Relaxed surfaces of CdTb2Te4 (Fd-3m)

Miller indices refer to the conventional cell with roughly a = 12.6 Å. A slab's termination, or an adsorbate's site, needn't be the most stable one. Unless it was free, the lattice is the bulk crystal's, which may come from another functional.

A (100) slab (8 Cd, 16 Tb and 32 Te atoms), relaxed in r2SCAN+rVV10 with the first 26 atoms held:
56
Lattice="8.8682 0 0 0 17.7364 0 0 0 27.9216" pbc="T T F"
Te 2.129 2.217 12.331
Te 6.739 2.217 12.331
Te 2.129 11.085 12.331
Te 6.739 11.085 12.331
Tb 0 0 12.393
Tb 0 4.434 12.393
Tb 0 8.868 12.393
Tb 0 13.302 12.393
Te 2.129 6.651 12.455
Te 6.739 6.651 12.455
Te 2.129 15.519 12.455
Te 6.739 15.519 12.455
Cd 4.434 2.217 13.961
Cd 4.434 11.085 13.961
Te 0 4.522 15.466
Tb 2.217 6.651 15.528
Tb 6.651 6.651 15.528
Te 0 8.78 15.466
Te 0 13.39 15.466
Tb 2.217 15.519 15.528
Tb 6.651 15.519 15.528
Te 0 17.649 15.466
Te 4.434 4.522 15.591
Te 4.434 8.78 15.591
Te 4.434 13.39 15.591
Te 4.434 17.649 15.591
Te 4.434 4.463 8.875
Te 4.434 8.84 8.875
Te 4.434 0.171 9.029
Te 4.434 13.131 9.029
Te 0 0.387 9.222
Te 0 12.916 9.222
Te 0 4.258 9.313
Te 0 9.044 9.313
Tb 2.374 2.392 9.417
Tb 6.494 2.392 9.417
Tb 2.374 10.91 9.417
Tb 6.494 10.91 9.417
Cd 0 15.519 9.645
Cd 4.434 15.519 10.511
Cd 4.434 6.651 10.7
Cd 0 2.435 17.388
Cd 0 10.867 17.388
Cd 0 15.519 18.138
Tb 4.434 0.376 18.492
Tb 4.434 4.543 18.526
Tb 4.434 8.759 18.526
Tb 4.434 12.926 18.492
Te 2.285 6.651 18.588
Te 6.583 6.651 18.588
Te 2.609 15.519 18.711
Te 6.259 15.519 18.711
Te 2.3 2.313 18.999
Te 6.568 2.313 18.999
Te 2.3 10.99 18.999
Te 6.568 10.99 18.999

A (111) slab (8 Cd, 16 Tb and 32 Te atoms), relaxed in r2SCAN+rVV10:
56
Lattice="8.8682 0 0 0 15.3602 0 0 0 29.8617" pbc="T T F"
Tb 6.651 3.781 8.348
Te 2.217 9.186 9.23
Te 0.276 12.784 9.291
Te 4.158 12.784 9.291
Te 6.651 8.938 9.536
Te 6.651 1.251 9.643
Te 0.016 5.053 9.572
Te 4.418 5.053 9.572
Te 2.217 1.347 9.662
Cd 6.651 13.494 9.977
Cd 2.217 6.841 10.557
Tb 0.022 10.313 11.05
Tb 4.412 10.313 11.05
Tb 2.217 14.102 11.238
Tb 6.651 6.526 11.295
Tb 0.077 2.462 11.438
Tb 4.357 2.462 11.438
Te 2.217 11.498 12.896
Te 6.651 11.478 12.94
Te 6.651 3.891 12.959
Te 0.005 7.763 12.978
Te 4.429 7.763 12.978
Te 2.217 3.734 13.222
Te 0.094 15.353 13.195
Te 4.341 15.353 13.195
Cd 2.217 6.415 14.164
Cd 6.651 14.017 14.201
Tb 6.651 9.049 14.805
Tb 2.217 1.191 15.057
Cd 6.651 3.825 15.698
Cd 2.217 11.583 15.661
Te 6.651 6.507 16.64
Te 4.528 10.248 16.667
Te 8.775 10.248 16.667
Te 4.439 2.477 16.883
Te 8.863 2.477 16.883
Te 2.217 6.349 16.903
Te 2.217 14.122 16.922
Te 6.651 14.102 16.966
Tb 4.511 7.778 18.424
Tb 8.791 7.778 18.424
Tb 2.217 3.714 18.567
Tb 6.651 11.498 18.623
Tb 4.457 15.287 18.811
Tb 8.846 15.287 18.811
Cd 6.651 3.399 19.305
Cd 2.217 12.107 19.885
Te 6.651 8.893 20.199
Te 2.217 8.989 20.218
Te 2.217 1.302 20.326
Te 4.45 5.187 20.29
Te 8.852 5.187 20.29
Te 6.651 1.055 20.632
Te 4.71 12.816 20.571
Te 8.592 12.816 20.571
Tb 2.217 6.46 21.514

A (100) slab (4 Cd, 8 Tb and 16 Te atoms), relaxed in r2SCAN+rVV10 with the first 14 atoms held:
28
Lattice="8.8682 0 0 0 8.8682 0 0 0 26.4159" pbc="T T F"
Te 0.088 0 10.825
Te 4.346 0 10.825
Tb 2.217 2.217 10.887
Te 0.088 4.434 10.95
Te 4.346 4.434 10.95
Tb 2.217 6.651 10.887
Cd 6.651 0 12.455
Te 2.217 2.305 13.961
Tb 0 4.434 14.023
Tb 4.434 4.434 14.023
Te 2.217 6.563 13.961
Te 6.651 2.305 14.085
Te 6.651 6.563 14.085
Cd 2.217 0 15.591
Te 6.651 2.043 7.535
Te 6.651 6.825 7.535
Tb 0.015 0 7.877
Tb 4.419 0 7.877
Te 2.217 2.128 7.896
Te 2.217 6.741 7.896
Cd 6.651 4.434 8.971
Cd 2.217 4.434 16.483
Tb 6.651 1.984 16.968
Tb 6.651 6.884 16.968
Te 4.777 4.434 17.316
Te 8.525 4.434 17.316
Te 4.454 0 17.407
Te 8.848 0 17.407

A (311) slab (6 Cd, 12 Tb and 24 Te atoms), relaxed in r2SCAN+rVV10 with the first 18 atoms held:
42
Lattice="8.8682 0 0 -4.4341 14.7063 0 0 0 26.7243" pbc="T T F"
Te 0.088 1.363 11.471
Te 4.346 1.363 11.471
Te -2.217 8.796 11.509
Te 2.217 8.743 11.621
Cd 6.651 6.016 12
Tb 2.217 3.342 12.473
Tb 0 10.695 12.473
Tb 4.434 10.695 12.473
Cd 6.651 0.668 12.946
Te -2.217 12.648 13.325
Te 2.217 12.595 13.437
Te 0.088 5.321 13.474
Te 4.346 5.321 13.474
Tb 2.217 7.353 14.364
Te 2.217 2.111 15.29
Te 0.088 9.385 15.253
Te 4.346 9.385 15.253
Te 6.651 2.058 15.403
Te 4.759 8.199 7.31
Te 6.676 1.106 7.357
Te 2.213 0.892 7.885
Tb 4.491 2.678 8.839
Tb -0.034 2.715 8.859
Tb -2.617 10.082 8.877
Cd 1.974 13.567 8.853
Te 6.645 4.724 9.464
Cd 3.363 7.31 9.452
Te -0.178 11.879 9.511
Te 2.272 4.685 9.596
Te 4.332 12.156 9.709
Tb -2.208 14.075 10.504
Cd -1.974 14.005 15.92
Cd -2.234 7.933 15.985
Tb 4.417 4.151 16.178
Tb 2.24 11.473 16.188
Tb 0.023 3.998 16.493
Te 2.263 5.988 17.078
Te 4.616 12.944 17.286
Te 0.292 13.329 17.505
Te 6.614 5.755 17.555
Tb 7.168 0.422 17.796
Te -0.337 2.604 19.065

A (210) slab (8 Cd, 16 Tb and 32 Te atoms), relaxed in r2SCAN+rVV10 with the first 21 atoms held:
56
Lattice="12.5416 0 0 -6.2708 14.0219 0 0 0 26.7086" pbc="T T F"
Te 6.209 2.777 11.841
Tb 3.135 2.804 11.924
Tb 0 9.815 11.924
Te 3.073 9.899 11.897
Te 0.062 2.832 12.008
Te -3.073 9.732 11.952
Cd 4.703 7.712 12.625
Te 0.062 12.592 13.243
Tb 0 5.609 13.327
Te 9.468 5.692 13.299
Tb 3.135 12.62 13.327
Te 3.073 5.525 13.354
Te 6.209 12.647 13.41
Cd 7.838 3.505 14.028
Te -0.062 8.385 14.645
Tb 0 1.402 14.729
Te 3.073 1.485 14.701
Tb -3.135 8.413 14.729
Te 9.468 1.319 14.756
Te 6.333 8.441 14.812
Cd -1.568 13.321 15.43
Te 3.528 8.774 7.434
Te -3.394 8.279 7.607
Tb 6.451 9.07 8.22
Te 9.2 4.378 8.779
Te 6.123 11.842 9.003
Te 3.381 4.158 9.066
Cd 2.576 6.796 9.104
Te 0.122 11.223 9.192
Tb 3.137 11.203 9.254
Tb 6.296 4.546 9.538
Tb -2.939 7.104 10.247
Te 3.206 0.257 10.311
Cd 10.235 2.589 10.541
Te 2.931 14.01 10.542
Te 0.122 7.022 10.578
Te 6.496 7.261 10.593
Tb -0.145 13.819 10.624
Cd -4.593 12.082 11.178
Tb 3.329 4.283 16.014
Te 3.169 11.075 16.003
Te 0.2 4.22 16.149
Te -3.22 11.119 16.119
Te 6.284 4.135 16.328
Tb 6.246 11.269 16.281
Cd 1.681 8.897 16.974
Tb 2.813 13.762 17.218
Te 9.205 6.752 17.334
Tb 6.162 7.012 17.35
Cd -0.487 6.549 17.529
Te 5.864 14.008 17.479
Te -0.031 13.706 17.735
Te 3.247 6.673 17.845
Tb -3.011 9.44 18.512
Te 6.591 9.63 18.918
Te -0.09 8.738 19.194
